Relaxed structures: NiAl with Sn on 1 of 10 Al sites

The cell and atoms relaxed within their starting symmetry. The learned potential PET-MAD chose the sites of any additives.

The crystal (Al9Ni10Sn), relaxed in r2SCAN:
{"group": "P-1", "cell": {"a": 6.462, "b": 6.47, "c": 6.476, "alpha": 90.1, "beta": 101.52, "gamma": 113.58}, "sites": [["Al", "1d", 0.5, 0, 0], ["Al", "2i", 0.0001, 0.7969, 0.9048], ["Al", "2i", 0.0004, 0.4044, 0.703], ["Al", "2i", 0.495, 0.7997, 0.3977], ["Al", "2i", 0.4997, 0.597, 0.7998], ["Ni", "2i", 0.2499, 0.5999, 0.0496], ["Ni", "2i", 0.2556, 0.2038, 0.8599], ["Ni", "2i", 0.2558, 0.4106, 0.4488], ["Ni", "2i", 0.2564, 0.7938, 0.6543], ["Ni", "2i", 0.2567, 0.0021, 0.2424], ["Sn", "1b", 0, 0, 0.5]]}
